Relaxed surfaces of NaFe6Ge6 (P6/mmm)

Miller indices refer to the conventional cell with roughly a = 5.1 Å, c = 8.1 Å. A slab's termination, or an adsorbate's site, needn't be the most stable one. Unless it was free, the lattice is the bulk crystal's, which may come from another functional.

A (0001) slab (12 Fe, 12 Ge and 2 Na atoms, net moment 0.9 μB), relaxed in RPBE with the first 13 atoms held:
26
Lattice="5.118 0 0 -2.559 4.4323 0 0 0 29.1364" pbc="T T F"
Na 0 0 5.254
Ge 2.559 1.477 6.202
Ge 0 2.955 6.202
Fe 2.559 0 8.229
Fe -1.28 2.216 8.229
Fe 1.28 2.216 8.229
Ge 0 0 8.859
Ge 2.559 1.477 10.25
Ge 0 2.955 10.25
Ge 0 0 11.535
Fe 2.559 0 12.296
Fe -1.28 2.216 12.296
Fe 1.28 2.216 12.296
Na 0 0 14.272
Ge 2.559 1.477 14.352
Ge 0 2.955 14.352
Fe 2.559 0 16.426
Fe -1.28 2.216 16.426
Fe 1.28 2.216 16.426
Ge 0 0 17.013
Ge 2.559 1.477 18.524
Ge 0 2.955 18.524
Fe 2.559 0 20.502
Fe -1.28 2.216 20.502
Fe 1.28 2.216 20.502
Ge 0 0 20.818

A (0001) slab (12 Fe, 12 Ge and 2 Na atoms, net moment 0.9 μB), relaxed in RPBE with the first 13 atoms held:
26
Lattice="5.118 0 0 -2.559 4.4323 0 0 0 29.1364" pbc="T T F"
Ge 0 0 5.875
Fe 2.559 0 6.174
Fe -1.28 2.216 6.174
Fe 1.28 2.216 6.174
Ge 2.559 1.477 8.153
Ge 0 2.955 8.153
Ge 0 0 9.577
Fe 2.559 0 10.251
Fe -1.28 2.216 10.251
Fe 1.28 2.216 10.251
Na 0 0 12.296
Ge 2.559 1.477 12.296
Ge 0 2.955 12.296
Fe 2.559 0 14.332
Fe -1.28 2.216 14.332
Fe 1.28 2.216 14.332
Ge 0 0 15.145
Ge 2.559 1.477 16.362
Ge 0 2.955 16.362
Ge 0 0 17.794
Fe 2.559 0 18.392
Fe -1.28 2.216 18.392
Fe 1.28 2.216 18.392
Ge 2.559 1.477 20.421
Ge 0 2.955 20.421
Na 0 0 21.38

A (0001) slab with H added as an adsorbate (36 Fe, 36 Ge, 1 H and 6 Na atoms, net moment 2.9 μB), relaxed in RPBE with the first 39 atoms held:
79
Lattice="0 8.8647 0 -7.6771 4.4323 0 0 0 29.1364" pbc="T T F"
Na 0 0 5.254
Na -2.559 4.432 5.254
Na -5.118 8.865 5.254
Ge -2.559 1.477 6.202
Ge -5.118 2.955 6.202
Ge 0 2.955 6.202
Ge -5.118 5.91 6.202
Ge 0 5.91 6.202
Ge -2.559 7.387 6.202
Fe -3.839 2.216 8.229
Fe -1.28 2.216 8.229
Fe -5.118 4.432 8.229
Fe 0 4.432 8.229
Fe -6.398 6.649 8.229
Fe -3.839 6.649 8.229
Fe -1.28 6.649 8.229
Fe -2.559 8.865 8.229
Fe -6.398 11.081 8.229
Ge 0 0 8.859
Ge -2.559 4.432 8.859
Ge -5.118 8.865 8.859
Ge -2.559 1.477 10.25
Ge -5.118 2.955 10.25
Ge 0 2.955 10.25
Ge -5.118 5.91 10.25
Ge 0 5.91 10.25
Ge -2.559 7.387 10.25
Ge 0 0 11.535
Ge -2.559 4.432 11.535
Ge -5.118 8.865 11.535
Fe -3.839 2.216 12.296
Fe -1.28 2.216 12.296
Fe -5.118 4.432 12.296
Fe 0 4.432 12.296
Fe -6.398 6.649 12.296
Fe -3.839 6.649 12.296
Fe -1.28 6.649 12.296
Fe -2.559 8.865 12.296
Fe -6.398 11.081 12.296
Na 0 0 14.27
Ge 0 2.955 14.348
Na -2.559 4.432 14.27
Na -5.118 8.865 14.27
Ge -2.56 1.477 14.352
Ge -5.118 2.955 14.353
Ge -5.117 5.909 14.352
Ge 0 5.911 14.352
Ge -2.559 7.387 14.353
Fe -3.833 2.22 16.431
Fe -1.278 2.217 16.425
Fe -5.124 4.435 16.431
Fe 0 4.43 16.425
Fe -6.399 6.65 16.425
Fe -1.28 6.642 16.431
Fe -3.844 6.652 16.431
Fe -2.553 8.868 16.431
Fe -6.397 11.074 16.431
Ge -2.561 4.433 17.007
Ge -5.116 8.866 17.007
Ge 0 8.863 17.007
Ge -2.534 1.492 18.533
Ge -5.118 2.955 18.521
Ge 0 2.955 18.535
Ge -5.143 5.924 18.533
Ge 0 5.88 18.533
Ge -2.559 7.387 18.521
Fe -3.836 2.223 20.499
Fe -5.125 4.431 20.499
Fe -1.284 6.643 20.499
Fe -3.841 6.655 20.499
Fe -2.552 8.864 20.499
Fe -6.393 11.075 20.499
Fe -1.285 2.213 20.558
Fe 0 4.439 20.558
Fe -6.392 6.645 20.558
Ge -2.588 4.449 20.825
Ge 0 8.831 20.825
Ge -5.089 8.881 20.825
H 0 2.955 21.541

A (0001) slab with N added as an adsorbate (36 Fe, 36 Ge, 1 N and 6 Na atoms, net moment 0.9 μB), relaxed in RPBE with the first 39 atoms held:
79
Lattice="0 8.8647 0 -7.6771 4.4323 0 0 0 29.1364" pbc="T T F"
Na 0 0 5.254
Na -2.559 4.432 5.254
Na -5.118 8.865 5.254
Ge -2.559 1.477 6.202
Ge -5.118 2.955 6.202
Ge 0 2.955 6.202
Ge -5.118 5.91 6.202
Ge 0 5.91 6.202
Ge -2.559 7.387 6.202
Fe -3.839 2.216 8.229
Fe -1.28 2.216 8.229
Fe -5.118 4.432 8.229
Fe 0 4.432 8.229
Fe -6.398 6.649 8.229
Fe -3.839 6.649 8.229
Fe -1.28 6.649 8.229
Fe -2.559 8.865 8.229
Fe -6.398 11.081 8.229
Ge 0 0 8.859
Ge -2.559 4.432 8.859
Ge -5.118 8.865 8.859
Ge -2.559 1.477 10.25
Ge -5.118 2.955 10.25
Ge 0 2.955 10.25
Ge -5.118 5.91 10.25
Ge 0 5.91 10.25
Ge -2.559 7.387 10.25
Ge 0 0 11.535
Ge -2.559 4.432 11.535
Ge -5.118 8.865 11.535
Fe -3.839 2.216 12.296
Fe -1.28 2.216 12.296
Fe -5.118 4.432 12.296
Fe 0 4.432 12.296
Fe -6.398 6.649 12.296
Fe -3.839 6.649 12.296
Fe -1.28 6.649 12.296
Fe -2.559 8.865 12.296
Fe -6.398 11.081 12.296
Na -2.558 4.433 14.28
Ge 0 5.91 14.347
Na -5.119 8.865 14.28
Na 0 8.864 14.28
Ge -2.559 1.477 14.354
Ge -5.117 2.956 14.352
Ge 0 2.953 14.352
Ge -5.118 5.91 14.354
Ge -2.56 7.388 14.352
Fe -1.279 2.222 16.426
Fe -5.123 4.429 16.426
Fe 0 4.441 16.436
Fe -3.833 6.646 16.426
Fe -1.272 6.644 16.436
Fe -6.398 6.654 16.426
Fe -2.554 8.862 16.426
Fe -6.405 11.077 16.436
Fe -3.844 11.078 16.426
Ge 0 0.01 17.028
Ge -2.568 4.427 17.028
Ge -5.109 8.86 17.028
Ge -2.559 1.477 18.512
Ge 0 2.98 18.525
Ge -5.118 5.91 18.512
Ge 0 5.91 18.548
Ge -2.537 7.375 18.525
Ge -5.14 11.807 18.525
Fe -1.29 2.236 20.494
Fe -5.141 4.431 20.494
Fe -3.826 6.63 20.494
Fe -6.388 6.669 20.494
Fe -2.536 8.863 20.494
Fe -3.851 11.062 20.494
Fe 0 4.446 20.568
Fe -1.268 6.642 20.568
Fe -6.409 11.074 20.568
Ge 0 0.069 20.768
Ge -2.619 4.398 20.768
Ge -5.058 8.83 20.768
N 0 5.91 21.64

A (0001) slab (36 Fe, 36 Ge and 6 Na atoms, net moment 2.9 μB), relaxed in RPBE with the first 39 atoms held:
78
Lattice="0 8.8647 0 -7.6771 4.4323 0 0 0 29.1364" pbc="T T F"
Na 0 0 5.254
Na -2.559 4.432 5.254
Na -5.118 8.865 5.254
Ge -2.559 1.477 6.202
Ge -5.118 2.955 6.202
Ge 0 2.955 6.202
Ge -5.118 5.91 6.202
Ge 0 5.91 6.202
Ge -2.559 7.387 6.202
Fe -3.839 2.216 8.229
Fe -1.28 2.216 8.229
Fe -5.118 4.432 8.229
Fe 0 4.432 8.229
Fe -6.398 6.649 8.229
Fe -3.839 6.649 8.229
Fe -1.28 6.649 8.229
Fe -2.559 8.865 8.229
Fe -6.398 11.081 8.229
Ge 0 0 8.859
Ge -2.559 4.432 8.859
Ge -5.118 8.865 8.859
Ge -2.559 1.477 10.25
Ge -5.118 2.955 10.25
Ge 0 2.955 10.25
Ge -5.118 5.91 10.25
Ge 0 5.91 10.25
Ge -2.559 7.387 10.25
Ge 0 0 11.535
Ge -2.559 4.432 11.535
Ge -5.118 8.865 11.535
Fe -3.839 2.216 12.296
Fe -1.28 2.216 12.296
Fe -5.118 4.432 12.296
Fe 0 4.432 12.296
Fe -6.398 6.649 12.296
Fe -3.839 6.649 12.296
Fe -1.28 6.649 12.296
Fe -2.559 8.865 12.296
Fe -6.398 11.081 12.296
Na 0 0 14.27
Na -2.559 4.432 14.27
Na -5.118 8.865 14.27
Ge -2.559 1.477 14.353
Ge -5.118 2.955 14.353
Ge 0 2.955 14.353
Ge -5.118 5.91 14.353
Ge 0 5.91 14.353
Ge -2.559 7.387 14.353
Fe -3.838 2.216 16.431
Fe -1.28 2.216 16.431
Fe -5.118 4.433 16.431
Fe 0 4.432 16.43
Fe -6.397 6.648 16.431
Fe -3.839 6.648 16.431
Fe -1.28 6.649 16.43
Fe -2.559 8.865 16.431
Fe -6.397 11.081 16.43
Ge -2.558 4.433 17.011
Ge -5.119 8.865 17.011
Ge 0 8.863 17.011
Ge -2.559 1.477 18.532
Ge 0 2.957 18.533
Ge -5.118 5.91 18.532
Ge 0 5.91 18.532
Ge -2.557 7.386 18.533
Ge -5.12 11.819 18.533
Fe -3.839 2.216 20.514
Fe -1.28 2.217 20.514
Fe -5.119 4.432 20.514
Fe 0 4.433 20.513
Fe -6.397 6.649 20.514
Fe -3.838 6.648 20.514
Fe -1.279 6.648 20.513
Fe -2.558 8.865 20.514
Fe -6.398 11.081 20.513
Ge 0 0 20.842
Ge -2.559 4.432 20.842
Ge -5.118 8.865 20.842
